Relaxed structures from a DFT study of interstitial H near the interface of amorphous Al2O3 on amorphous InGaZn4O7

They can include metastable forms and reference structures, such as a clean host or a free molecule. Learned potentials proposed many of the starting structures, and made any amorphous part.

A periodic cell (Al52Ga11HIn11O155Zn44, charge +1), relaxed in r2SCAN:
274
Lattice="11 0 0 0 11 0 0 0 25.5228" pbc="T T T"
Al 3.607 1.371 0.04
Zn 3.547 4.39 0.049
O 5.502 3.871 0.153
O 8.553 7.746 0.162
Zn 0.541 1.311 0.28
Al 10.648 4.574 0.372
Zn 2.21 7.009 0.426
Zn 5.075 8.62 0.374
Ga 6.612 0.489 0.545
Zn 10.5 7.901 0.469
O 6.987 9.723 0.581
In 7.548 5.798 0.661
O 3.199 8.859 0.788
O 2.972 5.598 1.427
O 5.988 7.181 1.402
Zn 8.602 2.273 1.49
O 3.935 1.884 1.694
O 10.403 1.54 1.875
O 6.843 1.357 2.139
O 7.746 3.963 2.068
O 0.872 7.599 2.09
In 7.733 8.434 2.124
O 10.826 4.472 2.157
In 5.683 3.197 2.292
Zn 4.446 6.513 2.386
O 8.649 6.565 2.526
Zn 1.345 5.683 2.597
Zn 2.368 8.914 2.657
Zn 10.734 10.87 2.842
O 9.534 9.342 2.952
O 1.674 10.692 2.975
Ga 3.038 0.959 3.057
Zn 0.322 2.77 3.194
O 4.854 4.878 3.328
In 8.934 4.816 3.646
Zn 10.502 7.695 3.56
O 3.789 7.904 3.623
O 6.939 9.576 3.645
O 2.155 2.44 3.806
O 4.39 10.985 3.82
Zn 6.293 0.62 3.875
O 5.474 2.517 4.392
O 1.948 5.462 4.453
Zn 5.26 8.946 4.455
Ga 8.629 10.007 4.6
O 10.189 3.359 4.722
In 3.419 3.839 4.696
O 10.271 0.15 4.808
Zn 5.729 5.752 4.84
O 0.924 8.374 4.864
O 9.959 6.296 5.017
Zn 2.604 7.299 5.089
O 7.559 5.021 5.281
Zn 0.963 10.303 5.347
O 7.66 0.433 5.352
O 6.343 7.388 5.57
Zn 4.297 0.531 5.7
In 0.376 4.817 5.757
O 8.921 8.625 5.779
Zn 9.434 1.575 5.917
Ga 8.117 6.861 5.917
O 4.651 4.666 6.108
O 2.45 0.249 6.187
In 6.453 3.241 6.188
O 5.063 9.765 6.21
In 10.735 7.925 6.625
O 1.856 3.587 6.658
O 3.273 7.732 6.838
Zn 6.648 10.806 6.92
O 5.404 1.463 7.035
Zn 1.549 1.662 7.037
O 8.209 2.468 7.141
Zn 5.374 8.163 7.258
O 0.593 6.154 7.433
O 0.765 9.524 7.417
Zn 2.859 9.605 7.406
O 10.729 1.492 7.585
O 8.771 6.902 7.727
Zn 4.699 5.124 7.991
O 6.263 4.039 8.217
Zn 2.368 6.793 8.227
O 6.773 9.607 8.427
Zn 9.726 2.872 8.536
Ga 1.998 3.846 8.523
O 5.615 6.762 8.54
Zn 4.258 1.19 8.576
Zn 0.066 10.852 8.636
Zn 7.018 2.349 8.789
O 2.591 2.132 8.897
Zn 7.314 5.624 8.861
O 3.872 10.306 8.924
Zn 10.263 5.721 8.953
O 3.134 5.133 9.139
In 8.369 8.51 9.17
O 8.81 4.473 9.332
O 0.417 4.009 9.415
O 9.542 10.147 9.692
O 2.358 7.751 9.84
O 5.711 1.395 9.93
O 8.587 2.045 10.066
Zn 5.715 10.231 10.073
O 10.435 7.164 10.236
O 1.185 10.978 10.248
O 7.542 7.071 10.426
Zn 5.536 7.286 10.397
In 2.863 9.617 10.689
Ga 8.582 0.378 10.82
In 2.162 1.706 10.979
Ga 1.08 7.277 11.041
Ga 8.446 3.684 11.097
Zn 3.479 5.12 11.217
O 4.78 8.847 11.25
O 6.623 3.914 11.329
O 7.204 10.348 11.336
Ga 5.433 2.482 11.375
Zn 0.431 4.404 11.373
Zn 10.81 10.002 11.409
O 3.732 3.2 11.546
Zn 8.993 6.953 11.736
O 3.496 0.322 11.816
O 9.627 4.948 11.828
O 4.95 6.146 11.942
O 1.712 5.787 12.034
O 1.203 8.817 12.042
O 9.79 0.427 12.196
O 0.744 2.669 12.163
Zn 6.49 5.315 12.748
O 9.408 8.645 12.657
O 8.467 2.65 12.864
Zn 4.75 7.847 12.98
Zn 7.754 9.586 13.018
O 5.652 1.628 13.113
Ga 10.196 1.993 13.132
Al 4.138 0.538 13.414
O 8.017 6.232 13.602
Zn 0.025 8.584 13.686
Zn 9.684 5.285 13.78
O 3.022 7.538 13.871
Zn 4.306 3.284 13.982
Al 2.012 6.083 14
Ga 7.12 2.436 14.089
Zn 1.587 2.686 14.139
O 6.348 8.314 14.116
O 2.723 4.442 14.214
O 0.236 6.667 14.229
O 3.214 1.669 14.297
O 6.19 4.083 14.308
O 4.24 9.988 14.333
O 0.215 1.253 14.423
O 10.525 3.724 14.381
O 7.21 10.636 14.6
O 1.248 9.621 14.836
Al 2.87 8.924 14.934
Al 7.597 7.313 14.959
Al 5.797 9.751 15.252
Al 0.379 10.996 15.551
O 7.799 1.896 15.74
O 9.071 7.817 15.837
Al 8.14 0.19 15.956
Al 5.903 4.779 16.024
O 4.369 5.713 15.99
O 1.847 6.024 16
O 9.721 10.424 15.954
O 4.576 3.262 16.108
Al 10.75 3.767 16.099
Al 2.981 4.441 16.114
Al 0.198 6.711 16.055
O 1.494 3.264 16.25
O 6.871 6.369 16.244
O 5.305 0.156 16.562
O 10.103 5.415 16.577
O 3.201 8.417 16.587
O 6.394 8.921 16.711
Al 4.808 1.794 17.043
O 7.389 4.148 16.966
Al 9.746 8.965 16.96
O 0.919 0.514 17.068
O 0.346 8.196 17.074
O 9.855 2.838 17.233
Al 3.502 6.516 17.368
Al 1.611 1.996 17.509
Al 7.948 2.524 17.505
Al 8.506 5.411 17.487
O 7.736 0.058 17.713
Al 6.414 7.484 17.796
Al 1.94 8.666 17.829
O 3.284 1.553 17.933
O 3.106 4.725 17.913
Al 6.081 10.286 17.983
O 6.125 2.35 18.152
O 5.012 6.587 18.427
O 7.767 6.623 18.579
O 2.42 7.195 18.623
O 9.468 9.433 18.659
O 1.095 2.951 18.91
O 2.263 10.037 18.856
O 8.763 1.917 19.104
Al 10.177 3.084 19.075
O 9.162 4.591 19.056
O 5.944 8.865 19.08
Al 8.939 0.15 19.218
Al 3.338 0.383 19.267
O 5.109 0.216 19.392
Al 2.481 4.188 19.427
Al 5.678 3.143 19.629
O 6.428 4.696 20.035
O 3.935 3.056 20.117
O 1.143 5.287 20.079
Al 8.193 5.632 20.121
Al 5.182 5.953 20.063
O 0.727 8.415 20.138
Al 9.999 8.507 20.054
O 10.666 0.246 20.251
Al 2.018 6.973 20.33
Al 1.184 10.147 20.408
O 9.345 6.992 20.465
O 7.773 10.777 20.548
O 3.573 5.567 20.643
Al 5.021 8.649 20.571
O 2.404 0.462 20.785
Al 6.137 0.319 20.905
O 10.525 3.022 20.92
O 6.167 2.136 21.039
O 3.295 8.345 20.988
O 5.845 7.165 21.186
Al 0.566 4.34 21.41
H 6.783 2.586 21.644
Al 10.748 1.423 21.651
O 9.539 9.175 21.653
O 5.295 9.973 21.678
Al 3.849 2.776 21.904
O 2.217 3.705 22.042
O 8.394 5.512 22.005
O 1.833 6.641 22.145
Al 9.034 7.277 22.189
Al 8.428 10.473 22.207
O 0.955 10.062 22.363
O 9.248 1.122 22.526
Al 3.297 5.406 22.525
Al 2.339 0.32 22.582
O 3.969 1.188 22.672
O 4.694 4.099 22.788
Al 2.959 8.101 22.761
O 6.829 0.366 22.934
O 1.055 1.63 22.93
O 10.819 4.739 22.979
O 7.639 7.92 23.006
Al 5.98 7.217 23.077
O 4.209 6.866 23.176
O 7.52 3.306 23.318
Al 8.955 4.542 23.324
O 10.439 7.471 23.276
Al 10.613 9.296 23.378
Al 5.067 10.564 23.392
O 3.257 9.875 23.493
Al 7.951 1.601 23.619
Al 0.827 6.356 23.682
Al 1.576 3.278 23.817
O 8.942 9.957 23.889
Al 6.011 4.191 23.991
O 2.261 5.085 24.068
O 5.763 8.879 24.09
O 6.537 5.847 24.174
O 1.936 7.871 24.241
Al 7.694 8.881 24.559
O 3.022 2.743 24.705
Al 2.106 9.583 25.028
O 5.044 0.448 25.055
O 9.048 4.688 25.102
O 0.281 9.534 25.092
O 0.385 3.144 25.169
O 8.014 1.454 25.326
O 0.319 6.133 25.434
O 2.164 0.341 25.48

A periodic cell (Al52Ga11HIn11O155Zn44, charge +1), relaxed in r2SCAN:
274
Lattice="11 0 0 0 11 0 0 0 25.5228" pbc="T T T"
Al 3.615 1.369 0.05
Zn 3.544 4.418 0.084
Zn 0.538 1.336 0.233
O 5.51 3.933 0.175
O 8.549 7.761 0.162
Al 10.647 4.591 0.348
Zn 2.205 6.998 0.414
Zn 5.075 8.648 0.389
Ga 6.636 0.513 0.518
Zn 10.495 7.916 0.481
O 7.003 9.746 0.578
In 7.549 5.816 0.675
O 3.196 8.862 0.801
Zn 8.61 2.3 1.434
O 5.993 7.202 1.411
O 2.97 5.623 1.456
O 3.958 1.879 1.706
O 10.407 1.555 1.843
O 6.874 1.371 2.124
O 7.756 3.983 2.061
O 10.828 4.479 2.138
O 0.864 7.611 2.094
In 7.738 8.456 2.122
In 5.699 3.202 2.292
Zn 4.455 6.529 2.395
O 8.665 6.593 2.543
Zn 1.331 5.698 2.6
Zn 2.361 8.911 2.66
Zn 10.732 10.893 2.82
O 9.539 9.362 2.95
O 1.676 10.696 3.013
Ga 3.05 0.962 3.062
Zn 0.327 2.781 3.172
O 4.866 4.886 3.329
In 8.942 4.825 3.64
Zn 10.491 7.701 3.555
O 3.793 7.915 3.631
O 6.946 9.586 3.653
O 2.159 2.448 3.8
O 4.405 10.989 3.823
Zn 6.313 0.624 3.856
O 5.489 2.516 4.39
O 1.947 5.468 4.453
Zn 5.261 8.963 4.456
Ga 8.645 10.018 4.602
O 10.2 3.369 4.71
In 3.423 3.851 4.682
O 10.284 0.164 4.798
Zn 5.736 5.762 4.842
O 0.932 8.381 4.853
O 9.962 6.304 5.026
Zn 2.609 7.301 5.089
O 7.565 5.027 5.275
Zn 1 10.32 5.29
O 7.67 0.439 5.355
O 6.355 7.396 5.574
Zn 4.317 0.55 5.696
In 0.379 4.822 5.757
O 8.932 8.636 5.786
Zn 9.442 1.581 5.911
Ga 8.13 6.868 5.915
O 4.653 4.669 6.103
O 2.466 0.262 6.179
In 6.463 3.25 6.18
O 5.058 9.77 6.219
In 10.755 7.942 6.614
O 1.855 3.589 6.659
O 3.28 7.729 6.839
Zn 6.656 10.801 6.915
O 5.422 1.468 7.043
Zn 1.546 1.664 7.023
O 8.219 2.481 7.133
Zn 5.38 8.16 7.255
O 0.597 6.164 7.432
O 0.789 9.528 7.417
Zn 2.874 9.613 7.391
O 10.732 1.495 7.586
O 8.766 6.898 7.73
Zn 4.698 5.123 7.986
O 6.264 4.04 8.213
Zn 2.371 6.798 8.228
O 6.779 9.606 8.425
Zn 9.724 2.875 8.531
Ga 1.996 3.845 8.521
O 5.613 6.761 8.543
Zn 4.257 1.188 8.57
Zn 0.072 10.85 8.627
Zn 7.012 2.342 8.773
O 2.598 2.136 8.905
Zn 7.313 5.626 8.853
Zn 10.26 5.726 8.939
O 3.877 10.305 8.927
O 3.135 5.129 9.142
In 8.374 8.506 9.167
O 8.809 4.475 9.333
O 0.415 4.011 9.41
O 9.547 10.145 9.689
O 2.369 7.742 9.85
O 5.708 1.393 9.929
O 8.579 2.041 10.055
Zn 5.716 10.226 10.066
O 10.435 7.16 10.235
O 1.19 10.976 10.244
O 7.541 7.072 10.428
Zn 5.536 7.286 10.399
In 2.866 9.615 10.688
Ga 8.58 0.376 10.813
In 2.163 1.704 10.977
Ga 1.079 7.273 11.038
Ga 8.439 3.681 11.087
Zn 3.478 5.12 11.21
O 6.619 3.913 11.336
O 4.782 8.847 11.257
O 7.203 10.344 11.334
Ga 5.436 2.477 11.374
Zn 0.424 4.4 11.365
Zn 10.816 10.008 11.401
O 3.738 3.2 11.584
Zn 8.994 6.941 11.731
O 3.483 0.319 11.83
O 9.62 4.942 11.828
O 4.948 6.142 11.942
O 1.705 5.781 12.034
O 1.196 8.814 12.039
O 9.788 0.423 12.189
O 0.75 2.671 12.165
O 9.396 8.627 12.663
O 8.458 2.635 12.847
Zn 6.488 5.318 12.753
Zn 4.737 7.838 12.982
Zn 7.752 9.575 13.011
O 5.649 1.62 13.112
Ga 10.194 1.993 13.126
Al 4.141 0.521 13.423
O 8.015 6.216 13.624
Zn 0.019 8.568 13.675
Zn 9.681 5.268 13.779
Zn 4.293 3.287 13.944
O 3.01 7.521 13.872
Al 1.993 6.073 13.993
Ga 7.112 2.439 14.072
Zn 1.597 2.656 14.141
O 2.711 4.434 14.214
O 0.219 6.65 14.225
O 6.33 8.264 14.15
O 3.235 1.649 14.336
O 6.187 4.083 14.314
O 4.235 9.957 14.326
O 0.23 1.224 14.393
O 10.491 3.685 14.374
O 7.199 10.592 14.599
O 1.236 9.59 14.842
Al 2.862 8.902 14.94
Al 7.608 7.296 14.981
Al 5.788 9.708 15.258
Al 0.369 10.976 15.532
O 7.767 1.881 15.723
Al 8.124 0.178 15.941
O 9.086 7.803 15.858
O 9.707 10.415 15.939
Al 5.882 4.742 16.039
O 4.378 5.716 15.993
O 1.829 6.02 15.996
O 4.559 3.262 16.097
Al 10.716 3.736 16.091
Al 2.961 4.439 16.105
Al 0.17 6.7 16.056
O 1.47 3.251 16.23
O 6.949 6.323 16.305
O 5.292 0.108 16.537
O 10.063 5.389 16.546
O 3.198 8.403 16.596
O 6.408 8.887 16.728
Al 4.77 1.75 16.965
O 7.336 4.103 17.023
Al 9.756 8.972 16.966
O 0.898 0.493 17.05
O 0.343 8.178 17.1
O 9.82 2.795 17.22
Al 8.444 5.409 17.439
Al 3.499 6.503 17.37
Al 1.591 1.974 17.481
Al 7.915 2.474 17.509
O 7.717 0.08 17.705
Al 6.427 7.474 17.845
O 3.269 1.534 17.895
O 3.071 4.724 17.902
Al 1.939 8.661 17.851
Al 6.066 10.268 17.985
O 6.068 2.285 18.119
O 5.049 6.503 18.424
O 2.454 7.199 18.643
O 7.779 6.599 18.652
O 9.45 9.462 18.655
O 2.256 10.062 18.841
O 1.056 2.932 18.868
O 9.209 4.599 19.015
O 8.727 1.938 19.123
Al 10.174 3.064 19.068
O 5.943 8.829 19.088
Al 8.903 0.172 19.231
Al 3.333 0.386 19.254
O 5.089 0.158 19.357
Al 2.413 4.162 19.402
Al 5.49 2.911 19.611
O 3.77 3.045 20.079
O 6.268 4.532 20.146
O 1.123 5.284 20.074
Al 8.498 5.757 20.087
Al 5.122 5.969 20.086
O 0.779 8.471 20.13
Al 10.065 8.62 20.061
O 10.667 0.258 20.255
Al 2.032 6.963 20.347
Al 1.216 10.187 20.42
O 9.569 7.049 20.487
Al 5.018 8.665 20.591
O 7.729 10.825 20.555
O 3.54 5.581 20.66
O 2.451 0.456 20.809
Al 6.088 0.364 20.931
O 10.536 3.039 20.918
O 3.302 8.339 21.002
O 5.782 2.087 21.129
H 6.503 4.323 21.071
O 5.834 7.154 21.186
Al 0.576 4.355 21.443
O 9.495 9.221 21.638
Al 10.731 1.444 21.669
O 5.274 9.989 21.692
Al 4.1 2.663 21.866
O 8.362 5.582 21.909
O 2.2 3.74 22.083
O 1.812 6.652 22.152
Al 9.055 7.383 22.175
Al 8.392 10.519 22.227
O 0.927 10.098 22.375
O 9.214 1.159 22.514
Al 3.266 5.359 22.535
Al 2.319 0.332 22.618
O 3.917 1.169 22.814
O 4.709 4.108 22.786
Al 2.958 8.083 22.776
O 1.039 1.637 22.948
O 10.747 4.849 22.943
O 6.808 0.375 22.953
O 7.628 7.953 22.989
Al 5.967 7.236 23.088
O 4.201 6.843 23.182
O 7.517 3.421 23.322
Al 8.909 4.646 23.308
O 10.426 7.536 23.294
Al 10.612 9.349 23.423
Al 5.037 10.575 23.411
Al 7.879 1.703 23.538
O 3.241 9.849 23.505
Al 0.798 6.38 23.678
Al 1.631 3.272 23.817
O 8.941 9.977 23.895
Al 6.008 4.23 24.011
O 2.249 5.105 24.1
O 5.754 8.878 24.101
O 6.567 5.879 24.16
O 1.918 7.879 24.249
Al 7.691 8.899 24.56
O 3.03 2.771 24.776
Al 2.11 9.585 25.041
O 5.04 0.422 25.092
O 0.377 3.17 25.125
O 9.044 4.746 25.095
O 0.283 9.563 25.124
O 7.972 1.528 25.261
O 0.308 6.159 25.435
O 2.166 0.349 25.481

A periodic cell (Al52Ga11HIn11O155Zn44, net moment 1 μB), relaxed in r2SCAN:
274
Lattice="11 0 0 0 11 0 0 0 25.5228" pbc="T T T"
O 2.17 0.316 -0.001
Al 3.614 1.347 0.057
Zn 3.554 4.391 0.056
Zn 0.548 1.324 0.214
O 5.504 3.889 0.181
O 8.556 7.749 0.175
Al 10.675 4.576 0.356
Zn 2.239 6.965 0.379
Zn 10.51 7.898 0.447
Zn 5.082 8.629 0.382
Ga 6.64 0.495 0.519
O 6.997 9.724 0.584
In 7.556 5.811 0.667
O 3.2 8.834 0.792
Zn 8.615 2.296 1.434
O 2.984 5.6 1.447
O 6.004 7.194 1.434
O 3.95 1.864 1.715
O 10.422 1.551 1.845
O 6.869 1.362 2.126
O 7.758 3.978 2.068
O 10.847 4.469 2.147
O 0.865 7.599 2.093
In 7.743 8.448 2.125
In 5.695 3.192 2.282
Zn 4.457 6.514 2.391
Zn 1.348 5.698 2.591
O 8.689 6.595 2.567
Zn 2.358 8.892 2.636
Zn 10.725 10.889 2.81
O 9.539 9.36 2.957
O 1.674 10.673 3.045
Ga 3.048 0.946 3.065
Zn 0.333 2.773 3.173
O 4.865 4.874 3.332
Zn 10.48 7.679 3.535
In 8.943 4.814 3.643
O 3.793 7.905 3.628
O 6.95 9.58 3.657
O 2.159 2.429 3.813
O 4.405 10.976 3.828
Zn 6.312 0.617 3.856
O 5.487 2.508 4.391
Zn 5.261 8.954 4.448
O 1.95 5.46 4.452
Ga 8.648 10.013 4.606
O 10.201 3.361 4.713
In 3.425 3.839 4.68
O 10.286 0.16 4.799
Zn 5.737 5.751 4.84
O 0.924 8.368 4.85
O 9.956 6.298 5.043
Zn 2.606 7.296 5.083
Zn 1.019 10.314 5.239
O 7.564 5.013 5.278
O 7.672 0.438 5.357
O 6.355 7.383 5.573
Zn 4.313 0.534 5.702
In 0.38 4.819 5.757
O 8.924 8.636 5.8
Zn 9.443 1.576 5.913
Ga 8.13 6.859 5.917
O 4.651 4.66 6.104
O 2.459 0.247 6.176
In 6.461 3.24 6.181
O 5.07 9.761 6.212
In 10.755 7.942 6.606
O 1.85 3.582 6.656
O 3.275 7.727 6.835
Zn 6.658 10.797 6.915
O 5.417 1.461 7.044
Zn 1.543 1.653 7.019
O 8.216 2.473 7.14
Zn 5.37 8.155 7.251
O 0.592 6.163 7.432
O 0.786 9.514 7.433
Zn 2.85 9.604 7.399
O 10.728 1.492 7.587
O 8.755 6.888 7.734
Zn 4.695 5.117 7.987
O 6.264 4.038 8.212
Zn 2.366 6.792 8.225
O 6.775 9.609 8.429
Zn 9.723 2.873 8.536
Ga 1.995 3.837 8.519
O 5.608 6.758 8.54
Zn 4.256 1.185 8.576
Zn 0.069 10.847 8.626
Zn 7.01 2.344 8.781
O 2.583 2.12 8.884
Zn 7.314 5.625 8.85
Zn 10.258 5.725 8.941
O 3.869 10.3 8.92
O 3.13 5.127 9.132
In 8.369 8.505 9.162
O 8.807 4.473 9.337
O 0.413 4.009 9.408
O 9.537 10.146 9.682
O 2.365 7.737 9.846
O 5.709 1.392 9.932
O 8.578 2.045 10.064
Zn 5.713 10.227 10.07
O 10.434 7.157 10.238
O 1.182 10.973 10.244
O 7.538 7.073 10.424
Zn 5.533 7.279 10.397
In 2.86 9.612 10.684
Ga 8.576 0.375 10.813
In 2.158 1.701 10.972
Ga 1.079 7.271 11.042
Ga 8.435 3.683 11.097
Zn 3.474 5.112 11.22
O 4.777 8.843 11.246
O 6.614 3.909 11.338
O 7.198 10.35 11.337
Ga 5.423 2.478 11.38
Zn 0.419 4.404 11.367
Zn 10.803 9.995 11.398
O 3.719 3.19 11.507
Zn 8.986 6.95 11.736
O 3.494 0.317 11.812
O 9.616 4.944 11.83
O 4.945 6.141 11.943
O 1.706 5.778 12.034
O 1.2 8.816 12.034
O 9.789 0.429 12.18
O 0.735 2.668 12.15
O 9.406 8.651 12.639
Zn 6.478 5.306 12.762
O 8.462 2.647 12.873
Zn 4.743 7.845 12.979
Zn 7.748 9.581 13.018
O 5.646 1.627 13.118
Ga 10.192 1.99 13.122
Al 4.13 0.536 13.412
O 8.008 6.234 13.602
Zn 0.018 8.591 13.678
Zn 9.672 5.285 13.783
O 3.014 7.536 13.865
Zn 4.319 3.268 14.043
Al 2.005 6.076 14.004
Ga 7.12 2.425 14.104
Zn 1.582 2.693 14.13
O 6.346 8.322 14.1
O 2.735 4.437 14.208
O 0.22 6.676 14.21
O 3.204 1.669 14.286
O 6.191 4.076 14.323
O 4.233 9.986 14.329
O 0.212 1.25 14.407
O 10.537 3.733 14.376
O 7.217 10.634 14.6
O 1.243 9.623 14.824
Al 2.863 8.92 14.933
Al 7.578 7.312 14.964
Al 5.792 9.761 15.249
Al 0.374 10.998 15.543
O 7.8 1.889 15.757
O 9.051 7.828 15.832
Al 8.132 0.181 15.973
Al 5.899 4.779 16.046
O 4.352 5.704 15.996
O 1.819 6.011 15.966
Al 0.185 6.718 16.037
O 9.72 10.425 15.955
O 4.596 3.252 16.145
Al 10.765 3.779 16.096
Al 2.967 4.446 16.124
O 1.502 3.258 16.236
O 6.833 6.372 16.231
O 5.332 0.164 16.547
O 10.104 5.422 16.574
O 3.187 8.415 16.583
O 6.356 8.896 16.699
O 0.922 0.527 17.048
O 7.396 4.153 16.972
Al 9.734 8.965 16.965
Al 4.843 1.788 17.096
O 0.336 8.193 17.061
O 9.856 2.866 17.225
Al 3.513 6.501 17.396
Al 1.627 1.996 17.504
Al 7.965 2.536 17.515
Al 8.541 5.377 17.525
O 7.736 0.005 17.719
Al 6.424 7.458 17.798
Al 1.925 8.655 17.825
O 3.291 1.535 17.93
O 3.065 4.736 17.912
Al 6.076 10.244 17.974
O 6.168 2.332 18.206
O 5.021 6.562 18.432
O 7.784 6.6 18.572
O 2.42 7.198 18.624
O 9.476 9.417 18.669
O 2.213 10.035 18.841
O 1.1 2.94 18.896
O 8.806 1.889 19.072
Al 10.212 3.071 19.083
O 9.175 4.571 19.078
O 5.989 8.822 19.085
Al 8.939 0.127 19.236
Al 3.32 0.347 19.248
O 5.079 0.125 19.321
Al 2.5 4.182 19.458
Al 5.726 3.097 19.719
O 6.438 4.696 20.044
O 3.923 3.111 20.091
O 1.136 5.283 20.07
Al 5.183 5.939 20.078
Al 9.998 8.487 20.065
Al 8.184 5.604 20.152
O 0.726 8.4 20.153
O 10.67 0.239 20.265
Al 2.025 6.955 20.335
Al 1.179 10.134 20.425
O 9.344 6.971 20.474
O 3.563 5.585 20.639
Al 5.037 8.647 20.574
O 7.749 10.818 20.558
O 2.441 0.421 20.795
Al 6.091 0.344 20.855
O 10.564 3.01 20.923
H 8.122 3.014 21.011
O 3.304 8.339 20.984
O 5.861 2.06 21.147
O 5.847 7.159 21.195
Al 0.579 4.349 21.428
O 9.504 9.177 21.642
Al 10.746 1.416 21.672
O 5.292 9.989 21.667
Al 4.212 2.638 21.847
O 8.354 5.543 22.037
O 2.198 3.743 22.057
O 1.826 6.633 22.145
Al 9.019 7.29 22.195
Al 8.398 10.482 22.229
O 0.942 10.062 22.366
O 9.237 1.122 22.535
Al 3.282 5.334 22.516
Al 2.343 0.313 22.591
O 3.945 1.15 22.785
O 4.706 4.082 22.818
Al 2.966 8.068 22.757
O 1.06 1.609 22.948
O 6.835 0.321 23.008
O 10.782 4.794 22.964
O 7.624 7.931 23.014
Al 5.966 7.215 23.089
O 4.202 6.827 23.169
Al 8.945 4.571 23.347
O 10.428 7.485 23.281
O 7.539 3.371 23.436
Al 10.61 9.302 23.383
Al 5.064 10.57 23.394
O 3.25 9.844 23.498
Al 7.901 1.652 23.568
Al 0.813 6.35 23.666
Al 1.637 3.256 23.788
O 8.959 9.94 23.897
Al 6.023 4.212 24.012
O 2.269 5.085 24.096
O 5.746 8.867 24.099
O 6.52 5.876 24.219
O 1.931 7.861 24.235
Al 7.693 8.885 24.56
O 3.014 2.735 24.775
Al 2.115 9.565 25.023
O 5.044 0.414 25.094
O 0.386 3.153 25.12
O 9.07 4.734 25.13
O 0.29 9.534 25.097
O 8.027 1.458 25.293
O 0.336 6.142 25.436
